Relaxed surfaces of NaV2O5 (P-1)

Miller indices refer to the conventional cell with roughly a = 7.9 Å, b = 7.2 Å, c = 9.8 Å, alpha = 90.0°, beta = 130.2°, gamma = 103.2°. A slab's termination, or an adsorbate's site, needn't be the most stable one. Unless it was free, the lattice is the bulk crystal's, which may come from another functional.

A (001) slab (16 Na, 80 O and 32 V atoms, net moment 2 μB), relaxed in r2SCAN with the first 48 atoms held:
128
Lattice="7.9483 0 0 -3.2914 14.093 0 0 0 29.531" pbc="T T F"
Na 5.306 6.809 11.633
Na 3.66 13.855 11.633
O 5.11 1.219 12.032
O 4.293 4.695 12.03
O 3.464 8.265 12.032
O 2.647 11.742 12.03
O 0.363 1.829 12.725
O -0.468 5.578 12.702
O -1.282 8.876 12.725
O -2.113 12.624 12.702
V 4.96 1.164 13.849
V 3.314 8.21 13.849
V 4.107 4.676 13.865
O 4.371 6.588 13.946
V 2.461 11.722 13.865
O 2.725 13.635 13.946
O 5.096 3.057 14.025
O 3.45 10.104 14.025
O 3.42 0.771 14.126
O 2.542 4.345 14.088
O 1.774 7.818 14.126
O 0.897 11.391 14.088
Na 1.554 2.224 14.765
Na 0.731 5.748 14.765
Na -0.092 9.271 14.765
Na -0.915 12.794 14.765
O 0.565 0.104 15.443
O -0.312 3.678 15.405
O -1.081 7.151 15.443
O -1.958 10.724 15.405
O 5.96 1.391 15.506
O 4.314 8.438 15.506
O 5.039 4.907 15.585
O 3.393 11.954 15.585
V 6.096 3.285 15.682
V 5.304 6.82 15.666
V 4.45 10.332 15.682
V 3.658 13.866 15.666
O 2.744 2.62 16.806
O 1.93 5.918 16.829
O 1.098 9.666 16.806
O 0.284 12.964 16.829
O 5.946 3.23 17.499
O 5.117 6.8 17.501
O 4.3 10.277 17.499
O 3.472 13.847 17.501
Na 4.105 4.687 17.898
Na 2.459 11.733 17.898
O 4.974 9.266 7.563
Na 1.489 7.538 7.718
O 5.942 6.562 7.846
O -1.241 13.16 7.808
O 6.674 3.466 7.902
O -0.32 8.933 7.851
Na -0.039 11.208 7.94
O 7.22 0.342 8.138
O 0.488 5.582 8.202
V -1.834 8.351 8.278
V -1.061 5.195 8.446
O 1.154 1.894 8.495
V 7.426 1.986 8.586
V -2.229 13.968 8.781
O 4.465 1.058 9.438
O 3.568 4.521 9.449
O 2.71 8.28 9.447
Na 4.069 10.357 9.493
O 1.811 11.446 9.451
O 5.897 8.648 10.012
O -2.838 12.594 10.039
O 6.686 5.228 10.157
O 7.267 1.941 10.299
O 1.833 0.402 10.557
O 0.237 7.503 10.734
O -0.747 10.992 10.786
V 3.789 0.9 10.855
O 1.037 3.963 10.874
V 2.944 4.396 10.894
V 2.11 7.977 10.92
V 1.253 11.421 10.968
V -1.488 12.6 11.212
V 1.017 2.125 11.265
O 2.909 2.501 11.312
V 0.248 5.66 11.252
O 2.14 6.096 11.251
V -0.667 9.104 11.257
O 0.374 13.107 11.297
O 1.199 9.601 11.428
Na 6.14 3.365 11.728
Na 4.923 1.134 17.919
O -1.368 8.945 18.113
O 0.174 1.939 18.186
V 2.049 2.358 18.243
O -0.586 5.447 18.161
V 1.293 5.863 18.302
V 0.494 9.417 18.277
O -2.318 12.452 18.322
V -0.42 12.892 18.288
V -1.414 7.118 18.547
V 0.163 0.055 18.637
O 2.066 0.509 18.636
V -0.647 3.577 18.624
V -2.292 10.575 18.643
O 1.25 4.029 18.771
O 0.567 7.538 18.756
O -0.386 11.031 18.803
O 3.597 2.651 19.332
O 2.773 6.028 19.436
O 1.091 13.377 19.357
O 1.886 9.913 19.529
Na 3.783 8.203 19.682
O 7.467 0 20.081
O 6.679 3.464 20.101
O 5.987 7.055 20.065
O 5.008 10.233 20.068
V 3.48 2.549 21.052
V 0.918 13.509 21.08
V 2.738 5.692 21.206
V 1.732 10.421 21.207
O -0.607 13.178 21.344
O 1.933 2.207 21.358
O 4.485 1.162 21.569
O 3.741 4.214 21.63
O 1.135 5.511 21.65
Na -0.176 7.419 21.594
O 1.864 12.129 21.738
Na 0.143 3.445 21.835
O 3.321 7.056 21.849
O 0.705 9.46 22.006

A (010) slab (16 Na, 80 O and 32 V atoms, net moment 4 μB), relaxed in r2SCAN:
128
Lattice="7.9483 0 0 -3.2271 15.007 0 0 0 28.6351" pbc="T T F"
O -0.829 6.88 7.378
O -2.395 14.224 7.373
O -0.706 9.727 7.538
O 0.763 2.05 7.586
Na 0.547 11.576 7.728
V 1.643 0.788 8.044
V 0.061 8.36 8.012
O 3.431 0.983 8.314
O 5.96 4.073 8.254
O 1.861 8.62 8.334
O 4.455 11.498 8.335
V -1.065 5.528 8.505
V -2.548 12.957 8.558
Na 6.855 2.099 8.937
Na 5.214 9.392 8.9
O 0.397 5.18 9.04
O -1.011 12.617 8.962
O 3.27 4.516 9.462
O 1.801 12.016 9.501
V 4.787 4.254 9.848
O 1.617 0.868 9.913
O 5.833 6.008 9.857
O 0.033 8.45 9.883
V 3.32 11.713 9.953
O 4.418 13.404 9.961
V 3.597 1.189 10.132
O 4.879 2.398 10.165
V 2.004 8.707 10.153
O 3.352 9.859 10.26
O 2.63 7.332 10.707
O 1.053 14.861 10.73
O 0.21 3.089 10.912
Na 1.548 5.176 10.945
O -1.359 10.659 10.93
Na -0.029 12.765 11.032
O 7.421 0.582 11.438
V 0.851 1.71 11.427
O 5.818 8.147 11.381
V -0.75 9.258 11.423
O 2.754 1.937 11.738
O 5.014 4.679 11.736
O 1.158 9.451 11.745
V 6.004 6.347 11.757
O 3.479 12.138 11.825
V 4.471 13.818 11.856
O -0.399 6.129 12.17
O -1.93 13.648 12.287
Na 3.972 8.73 12.633
Na 5.568 1.145 12.668
O 2.483 4.899 13.065
O 0.926 12.405 13.127
O 0.938 1.755 13.326
O 4.929 6.536 13.328
O -0.674 9.271 13.315
V 4.062 4.755 13.376
O 3.365 13.997 13.409
V 2.498 12.235 13.457
V 2.849 1.85 13.654
O 4.254 2.967 13.734
V 1.237 9.34 13.666
O 2.655 10.438 13.784
O 3.497 0.406 13.945
O 1.86 7.885 13.941
Na 0.659 5.825 14.263
Na -0.875 13.36 14.372
O -0.486 3.772 14.69
O -2.076 11.3 14.694
O 6.705 1.211 14.901
O 5.077 8.747 14.851
V 0.162 2.328 14.981
V -1.453 9.845 14.969
O 4.368 5.188 15.226
V 5.234 6.95 15.178
O 2.073 2.423 15.309
O 0.458 9.914 15.32
O 2.804 12.648 15.307
V 3.671 14.43 15.259
O -1.142 6.78 15.508
O -2.699 14.286 15.57
Na 5.391 3.033 15.967
Na 3.76 10.454 16.002
O 1.714 5.537 16.348
O 0.183 13.055 16.465
V 3.261 5.367 16.779
O 4.253 7.047 16.81
O 0.258 2.241 16.897
O -1.374 9.734 16.89
V 1.728 12.838 16.878
O 2.719 14.506 16.899
V 2.16 2.468 17.208
O 3.538 3.596 17.197
V 0.534 9.927 17.212
O 1.914 11.038 17.254
Na -0.186 6.42 17.604
O 2.802 1.089 17.724
O 1.143 8.526 17.705
Na -1.764 14.009 17.69
O 6.679 4.324 17.905
O 5.102 11.853 17.928
O 4.381 9.326 18.375
O 6.08 1.78 18.47
V -0.586 2.989 18.503
V -2.22 10.478 18.482
O 1.394 3.31 18.722
O 3.315 5.781 18.674
V 4.412 7.472 18.682
O -0.249 10.735 18.752
O 1.899 13.177 18.778
V 2.946 14.931 18.787
O 5.931 7.168 19.134
O 4.462 14.669 19.173
O -0.613 14.005 19.595
Na 4.104 2.079 19.698
O 0.795 6.568 19.673
Na 2.518 9.793 19.735
V 2.332 6.228 20.077
V 0.849 13.657 20.13
O -0.42 3.195 20.322
O 3.277 7.687 20.3
O -2.077 10.565 20.302
O 4.999 0.105 20.381
V 1.369 3.39 20.591
V -0.277 10.825 20.623
Na -0.763 7.609 20.907
O 2.248 2.128 21.049
O 0.49 9.458 21.097
O 2.179 4.961 21.262
O 0.613 12.305 21.257

A (-211) slab (12 Na, 60 O and 24 V atoms, net moment 0.7 μB), relaxed in r2SCAN with the first 35 atoms held:
96
Lattice="9.2227 0 0 -0.7373 12.1778 0 0 0 26.7518" pbc="T T F"
O 5.165 4.701 11.216
Na 2.782 3.832 11.521
O 3.078 0.204 11.917
O 1.193 2.105 11.905
O 6.38 0.042 12.006
O 7.706 4.524 12.115
V 6.639 8.378 12.138
O -0.327 11.777 12.401
V 8.941 3.039 12.501
V 8.794 6.08 12.473
Na 3.888 10.648 12.487
O 8.102 9.519 12.574
V 1.875 0.741 12.836
O 0.807 4.595 12.859
O 2.133 9.077 12.968
O 7.32 7.014 13.07
O 5.435 8.915 13.057
Na 5.732 5.287 13.453
O 5.36 2.634 13.822
O 3.348 4.418 13.758
O 0.679 6.803 13.842
O 8.569 2.317 13.896
V -0.499 10.655 13.98
O 2.629 1.84 14.187
Na 6.753 0.75 14.321
V 1.867 5.329 14.307
V 1.68 8.349 14.336
O 0.918 11.839 14.455
V 4.046 3.023 14.662
O 4.2 11.362 14.746
O 2.868 6.876 14.8
O 7.409 11.045 14.82
O 0.199 9.26 14.884
Na 7.038 8.391 15.189
O 5.45 6.665 15.573
O 1.652 3.671 7.489
O 4.405 2.646 7.593
Na 7.067 11.092 8.092
O 5.328 9.676 8.186
V 3.024 3.551 8.326
O 7.364 7.794 8.322
O 2.869 12.102 8.549
Na 8.674 6.006 8.844
O 4.721 7.121 8.776
V 4.461 1.423 8.934
V 4.127 10.727 9.009
O 5.969 0.084 9.11
V 6.038 8.241 9.134
O 3.371 4.995 9.199
O 7.132 4.457 9.313
O 2.927 2.332 9.607
Na 1.679 0.435 9.871
O 0.323 10.171 10.136
O 7.657 12.051 10.084
O 5.605 2.186 10.219
V 4.435 6.106 10.311
O 3.518 9.959 10.316
O 6.809 9.489 10.506
V 6.885 0.781 10.663
V 6.638 3.772 10.678
O 5.946 7.255 10.801
Na 1.8 8.429 10.819
O -0.007 6.743 11.043
V 8.253 10.613 11.003
O 7.854 2.314 11.12
O 3.258 6.663 11.258
O 7.325 4.688 15.451
O 1.378 4.643 15.7
V 2.42 0.793 15.847
O 2.697 9.056 15.806
O 4.684 4.176 16.011
Na 8.803 2.982 16.057
V 3.747 10.617 16.101
V 3.976 7.598 16.195
O 3.893 1.916 16.272
V 6.235 5.306 16.475
O 7.105 1.378 16.568
O 1.169 1.373 16.65
O 5.029 9.211 16.659
O 2.248 11.537 16.707
O 7.688 9.319 17.172
Na 0.752 9.82 17.216
O 7.328 6.539 17.467
O 4.745 11.417 17.506
O 3.532 6.908 17.571
V 4.635 3.167 17.657
V 6.482 0.649 17.884
Na 1.95 5.363 17.924
O 6.035 4.3 17.961
V 6.174 10.065 17.962
V 7.726 7.96 18.327
O 3.356 3.677 18.476
O 6.851 11.601 18.637
O 5.443 1.776 18.65
O 0.026 7.93 18.9
O 6.383 8.769 19.216

A (-211) slab (12 Na, 60 O and 24 V atoms, net moment 0.5 μB), relaxed in r2SCAN with the first 35 atoms held:
96
Lattice="9.2227 0 0 -0.7373 12.1778 0 0 0 26.7518" pbc="T T F"
O 5.165 4.701 11.216
Na 2.782 3.832 11.521
O 3.078 0.204 11.917
O 1.193 2.105 11.905
O 6.38 0.042 12.006
O 7.706 4.524 12.115
V 6.639 8.378 12.138
O -0.327 11.777 12.401
V 8.941 3.039 12.501
V 8.794 6.08 12.473
Na 3.888 10.648 12.487
O 8.102 9.519 12.574
V 1.875 0.741 12.836
O 0.807 4.595 12.859
O 2.133 9.077 12.968
O 7.32 7.014 13.07
O 5.435 8.915 13.057
Na 5.732 5.287 13.453
O 5.36 2.634 13.822
O 3.348 4.418 13.758
O 0.679 6.803 13.842
O 8.569 2.317 13.896
V -0.499 10.655 13.98
O 2.629 1.84 14.187
Na 6.753 0.75 14.321
V 1.867 5.329 14.307
V 1.68 8.349 14.336
O 0.918 11.839 14.455
V 4.046 3.023 14.662
O 4.2 11.362 14.746
O 2.868 6.876 14.8
O 7.409 11.045 14.82
O 0.199 9.26 14.884
Na 7.038 8.391 15.189
O 5.45 6.665 15.573
O 1.656 3.674 7.484
O 4.406 2.639 7.588
Na 7.075 11.092 8.095
O 5.331 9.679 8.182
V 3.028 3.551 8.32
O 7.365 7.803 8.323
O 2.867 12.099 8.555
Na 8.671 6.011 8.849
O 4.734 7.123 8.767
V 4.461 1.422 8.935
V 4.129 10.73 9.011
O 5.968 0.083 9.11
V 6.036 8.245 9.131
O 3.383 4.996 9.186
O 7.13 4.46 9.316
O 2.927 2.335 9.604
Na 1.672 0.442 9.876
O 0.323 10.17 10.136
O 7.659 12.054 10.082
O 5.606 2.188 10.216
V 4.439 6.105 10.307
O 3.522 9.955 10.313
O 6.805 9.488 10.503
V 6.886 0.782 10.664
V 6.637 3.773 10.68
O 5.946 7.255 10.796
Na 1.796 8.431 10.824
O -0.008 6.743 11.042
V 8.254 10.613 11.004
O 7.853 2.316 11.118
O 3.257 6.661 11.249
O 7.331 4.689 15.489
O 1.382 4.644 15.701
V 2.422 0.784 15.847
O 2.693 9.048 15.799
O 4.688 4.158 16.022
Na 8.8 2.955 16.065
V 3.751 10.6 16.095
V 3.999 7.603 16.174
O 3.9 1.921 16.278
O 7.058 1.383 16.542
V 6.226 5.31 16.491
O 5.022 9.184 16.583
O 1.173 1.362 16.653
O 2.258 11.527 16.702
O 7.695 9.281 17.185
Na 0.716 9.837 17.234
O 7.266 6.51 17.527
O 4.736 11.388 17.522
O 3.568 6.917 17.557
V 4.648 3.134 17.677
V 6.473 0.627 17.865
Na 1.958 5.394 17.934
O 5.949 4.277 18.01
V 6.127 10.044 18.027
V 7.727 7.957 18.336
O 3.347 3.647 18.457
O 6.904 11.748 18.584
O 5.397 1.761 18.661
O 0.04 7.885 18.878
O 6.396 8.785 19.268

A (20-1) slab (12 Na, 60 O and 24 V atoms), relaxed in r2SCAN with the first 38 atoms held:
96
Lattice="7.2361 0 0 -1.8145 15.6271 0 0 0 26.2148" pbc="T T F"
O 0.027 11.218 11.053
O 3.584 11.168 11.079
Na 3.609 5.924 11.299
Na 0.005 7.092 11.273
O 0.03 1.848 11.492
O 3.587 1.798 11.519
O 5.419 13.799 11.882
O 1.805 13.888 11.946
V -0.017 14.052 12.454
V 3.625 14.08 12.479
O 5.313 4.29 12.62
V -0.006 10.889 12.633
O 1.916 4.298 12.668
V 3.616 10.893 12.669
O 1.833 6.971 12.788
O 5.404 6.975 12.784
O 0.007 8.945 12.957
Na 1.809 1.948 13.107
Na 5.427 1.948 13.107
O 3.61 8.987 13.075
O 5.429 10.537 13.14
O 1.796 10.578 13.258
O 3.635 12.549 13.431
O -0.03 12.553 13.427
V 5.423 8.631 13.546
O -0.113 15.226 13.547
V 1.809 8.635 13.582
O 3.726 15.233 13.595
V 5.414 5.444 13.736
V 1.82 5.472 13.761
O -0.002 5.636 14.269
O 3.62 5.725 14.333
O 3.587 2.049 14.722
O 0.03 2.099 14.696
Na 1.798 12.432 14.942
Na 5.43 13.6 14.916
O 5.455 8.356 15.136
O 1.776 8.306 15.162
O 5.39 4.719 7.536
O 1.846 4.77 7.492
Na 1.818 0.625 7.801
O -0.004 7.345 7.983
O 3.608 7.381 8.02
V 1.801 7.439 8.575
V 5.431 7.448 8.575
V 1.806 4.414 9.038
O 5.429 13.339 9.02
O 0.008 0.49 9.138
O 3.617 0.478 9.147
V 5.427 4.413 9.09
O 1.802 13.351 9.065
O 1.82 2.444 9.271
O 5.423 2.478 9.433
O 1.746 8.824 9.412
O 5.48 8.83 9.416
O 0.009 4.061 9.628
Na 1.812 11.107 9.64
O 3.602 4.102 9.735
Na 5.418 11.118 9.702
O 1.775 6.206 9.793
O 5.451 6.205 9.796
V -0.006 2.146 9.909
V 3.625 2.15 9.946
V 1.816 14.59 10.094
V 5.413 14.562 10.068
O -0.004 14.781 10.658
O 3.616 14.814 10.687
O 5.423 4.71 15.528
O 1.807 4.743 15.557
V -0.014 4.934 16.121
V 3.626 4.962 16.146
V -0.008 1.747 16.269
V 3.623 1.751 16.306
O 0.028 13.318 16.421
O 3.588 13.319 16.419
Na 3.621 8.406 16.513
O 5.437 15.422 16.48
Na -0.009 8.417 16.575
O 1.793 15.463 16.587
O 5.431 1.419 16.782
O 0.057 10.7 16.803
O 3.559 10.694 16.799
O 1.797 1.453 16.944
O 0 3.419 17.068
O 3.609 3.407 17.076
O 0.001 6.173 17.15
V 3.612 15.111 17.125
O 3.61 6.185 17.195
V -0.003 15.11 17.176
V 0.002 12.085 17.64
V 3.608 12.076 17.639
O 5.431 12.143 18.195
O 1.807 12.179 18.232
Na 1.799 3.272 18.414
O -0.043 14.754 18.723
O 3.649 14.805 18.679

A (011) slab (12 Na, 60 O and 24 V atoms, net moment 0.8 μB), relaxed in r2SCAN with the first 51 atoms held:
96
Lattice="7.9483 0 0 -3.2592 11.263 0 0 0 30.8087" pbc="T T F"
O 6.678 2.52 11.83
O -1.328 4.94 11.856
O 1.945 0.741 12.012
O 3.432 11.089 12.138
O 4.124 3.536 12.622
O 0.17 9.691 12.563
V 2.059 10.107 12.77
V 5.688 3.641 13.008
Na 2.312 5.041 13.026
V -1.063 6.441 13.044
V -0.693 11.238 13.282
O 0.501 6.546 13.429
O 4.455 0.391 13.488
O -2.067 10.256 13.914
O 2.68 9.341 14.04
O 5.953 5.143 14.195
O -2.053 7.562 14.222
O 5.874 2.458 14.41
O 1.114 3.565 14.477
Na 7.3 0.357 14.562
O 2.578 1.157 14.778
O 3.355 6.191 14.862
V 4.487 1.515 15.027
V 4.896 6.307 15.328
Na 1.49 7.709 15.327
V -1.917 9.111 15.325
V 1.751 2.64 15.626
O -0.376 9.228 15.792
O 3.661 2.998 15.876
Na -1.061 3.799 16.091
O 5.125 0.591 16.176
O 0.364 1.698 16.243
O 5.032 7.857 16.431
O -2.974 10.276 16.458
O 0.299 6.078 16.614
O 5.046 5.163 16.74
O 1.783 3.765 17.165
O 2.478 8.872 17.224
V 3.672 4.18 17.371
V 0.55 0.514 17.646
V 4.042 8.978 17.61
Na 0.667 10.378 17.628
V 0.92 5.312 17.884
O 2.114 0.62 18.031
O 2.809 5.727 18.09
O -0.453 4.329 18.516
O 4.293 3.414 18.642
O -0.439 1.635 18.824
O 4.307 10.479 18.797
O 4.228 7.794 19.012
O -0.532 8.901 19.079
O 0.906 6.271 7.279
V 1.078 5.921 8.811
O -0.211 4.787 9.327
O 2.754 5.802 9.321
O -0.171 1.979 9.812
O 0.865 7.35 9.848
O 4.169 8.113 9.802
Na 5.728 6.269 9.941
O -0.594 9.681 9.969
O 5.092 1.048 10.205
V 2.884 7.353 10.455
V -0.141 3.629 10.748
V 6.596 1.062 10.784
Na 3.109 2.242 10.768
V 0.089 8.676 10.976
O 1.355 3.759 11.331
O 2.021 8.898 11.272
O -1.227 7.63 11.607
O 3.482 6.648 11.807
Na 4.915 9.046 12.003
Na 5.86 6.031 18.911
O 4.888 0.331 19.394
O 0.919 6.48 19.416
V 2.855 6.788 19.626
Na 3.12 1.831 19.841
V 6.414 0.443 19.912
V -0.328 3.156 19.892
V 0.162 8.122 20.312
O 1.198 3.226 20.437
O 2.102 8.28 20.498
Na 5.211 9.165 20.697
O 6.458 4.483 20.76
O 3.512 5.875 20.777
O 6.55 2.039 21.057
O -1.316 7.224 21.166
O 3.266 10.573 21.407
O 3.92 2.881 21.795
O 0.3 9.424 21.766
V 2.051 9.395 21.921
V 5.472 3.358 21.968
Na 2.308 4.447 22.095
V -1.086 5.717 22.064
O 0.446 5.598 22.536
O 5.811 4.679 23.157
O 2.567 8.655 23.231

A (11-1) slab (12 Na, 60 O and 24 V atoms), relaxed in r2SCAN with the first 46 atoms held:
96
Lattice="7.675 0 0 3.3785 11.4142 0 0 0 30.1095" pbc="T T F"
O 1.075 1.495 11.865
Na 3.402 10.774 11.936
V 2.837 1.066 12.058
O 8.847 4.155 12.113
O 9.06 6.548 12.062
V 7.27 9.637 12.06
O 9.064 9.251 12.246
O 6.418 2.767 12.292
O 5.773 10.721 12.742
V 7.902 2.696 12.908
Na 4.636 4.051 13.248
O 5.922 6.136 13.202
O 3.351 1.966 13.294
V 9.046 5.406 13.588
O 6.878 8.795 13.755
O 2.855 5.335 14.204
O 3.588 10.266 14.251
O 7.888 1.554 14.435
O 8.101 3.948 14.384
V 6.436 7.036 14.439
V 5.381 9.879 14.437
O 8.198 6.607 14.631
Na 9.249 8.743 14.56
O 5.541 0.014 14.821
O 5.014 8.157 15.16
V 7.078 0.064 15.286
Na 3.783 1.437 15.6
O 5.084 3.441 15.563
O 5.86 10.848 15.636
V 8.163 2.81 15.913
O 5.93 6.132 16.039
O 2.024 2.86 16.379
Na 1.695 5.546 16.639
O 2.746 7.681 16.568
O 7.353 1.32 16.764
V 5.563 4.409 16.763
V 4.508 7.252 16.76
O 10.518 10.341 16.815
O 7.356 4.023 16.948
O 8.089 8.954 16.995
O 4.066 5.493 17.445
V 9.573 8.883 17.611
O 4.215 0.908 17.905
O 5.022 8.153 17.997
Na 6.307 10.237 17.951
V 7.339 0.178 18.291
O 10.363 9.46 7.463
O 7.669 8.275 7.77
O 3.611 0.206 8.314
V 9.174 8.239 8.311
O 4.793 2.915 8.823
Na 6.144 9.596 8.853
V 10.434 10.536 8.866
O 6.282 0.659 9.099
O 2.02 4.212 9.318
V 4.41 1.021 9.431
O 9.553 6.906 9.579
O 4.225 10.571 9.57
Na 7.02 2.914 9.675
V 3.576 3.66 9.826
O 9.402 9.4 9.794
O 7.219 5.265 10.1
O 3.198 2.089 10.524
V 8.77 5.356 10.548
O 4.157 4.717 10.932
O 6.742 8.622 10.909
Na 5.509 6.607 11.041
O 7.548 11.368 11.134
V 9.826 8.024 11.175
O 3.731 8.112 11.472
O 5.156 3.557 18.401
O 1.181 0.157 18.828
O 9.542 7.658 19.046
V 4.795 1.838 19.09
O 9.826 10.078 19.129
V 3.775 4.618 19.236
O 6.557 1.44 19.264
O 1.906 4.921 19.259
Na 8.489 2.848 19.436
O 7.195 6.208 19.622
O 3.441 2.862 20.008
V 8.767 6.335 19.956
O 6.87 9.571 20.194
O 4.365 5.628 20.313
Na 5.53 7.634 20.268
O 4.457 0.78 20.634
V 9.886 8.778 20.658
O 3.755 8.869 21.115
V 7.493 10.608 21.302
O 1.319 1.869 21.437
O 9.069 7.17 21.431
V 2.963 1.773 21.61
O 9.009 9.959 21.851
Na 3.951 11.145 21.872
O 6.292 11.29 22.342
O 3.434 2.656 22.835

A (011) slab (12 Na, 60 O and 24 V atoms, net moment 0.7 μB), relaxed in r2SCAN with the first 52 atoms held:
96
Lattice="7.9483 0 0 -3.2592 11.263 0 0 0 30.5798" pbc="T T F"
O -2.067 10.256 11.704
O 2.68 9.341 11.83
O 5.953 5.143 11.985
O -2.053 7.562 12.012
O 5.874 2.458 12.2
O 1.114 3.565 12.267
Na 7.3 0.357 12.352
O 2.578 1.157 12.567
O 3.355 6.191 12.652
V 4.487 1.515 12.817
V 4.896 6.307 13.118
Na 1.49 7.709 13.117
V -1.917 9.111 13.115
V 1.751 2.64 13.416
O -0.376 9.228 13.581
O 3.661 2.998 13.666
Na -1.061 3.799 13.881
O 5.125 0.591 13.966
O 0.364 1.698 14.033
O 5.032 7.857 14.221
O -2.974 10.276 14.248
O 0.299 6.078 14.404
O 5.046 5.163 14.53
O 1.783 3.765 14.955
O 2.478 8.872 15.014
V 3.672 4.18 15.161
V 0.55 0.514 15.436
V 4.042 8.978 15.399
Na 0.667 10.378 15.417
V 0.92 5.312 15.674
O 2.114 0.62 15.821
O 2.809 5.727 15.88
O -0.453 4.329 16.305
O 4.293 3.414 16.431
O -0.439 1.635 16.614
O 4.307 10.479 16.587
O 4.228 7.794 16.802
O -0.532 8.901 16.869
Na 5.654 5.693 16.954
O 0.932 6.494 17.169
O 4.969 0.264 17.254
V 2.841 6.852 17.419
V 6.509 0.381 17.72
Na 3.103 1.783 17.718
V -0.303 3.185 17.717
V 0.105 7.977 18.018
O 1.237 3.301 18.183
O 2.015 8.335 18.268
Na 5.241 9.135 18.483
O 3.479 5.927 18.568
O -1.282 7.034 18.635
O 6.588 4.349 18.85
O -0.219 9.301 7.509
O -0.365 2.094 7.604
O 5.01 1.212 8.216
Na 3.149 2.373 8.639
V 6.532 1.086 8.718
V -0.037 3.439 8.777
V 0.197 8.614 8.88
O 1.514 3.913 8.965
O 1.941 8.569 9.137
O -1.085 7.493 9.365
O 3.479 10.821 9.578
O -1.104 4.784 9.689
O 1.889 0.905 9.854
Na 4.94 8.932 9.949
O 6.911 2.338 9.984
O 0.078 9.798 10.238
O 4.218 3.645 10.296
V 2.007 9.976 10.493
V 5.754 3.666 10.824
Na 2.319 4.988 10.888
V -0.945 6.357 10.856
V 2.538 0.052 11.05
O 4.459 0.402 11.25
O 0.593 6.5 11.324
O 6.553 1.99 18.835
O 3.451 10.447 19.063
O 1.985 0.228 19.151
O 3.974 3.109 19.433
O 0.185 9.143 19.593
V 2.11 9.463 19.742
V 5.479 3.222 19.987
Na 2.255 4.556 19.95
V -1.171 5.766 19.964
V -0.729 10.646 20.426
O 1.383 11.069 20.403
O 0.348 5.727 20.519
O 5.578 4.916 20.926
O 2.753 8.662 20.973
O -2.006 9.764 20.972
O 5.453 2.208 21.512
O 2.839 0.563 21.9
V 4.595 0.725 21.882
Na 4.087 10.061 22.231
O 2.153 11.173 23.018
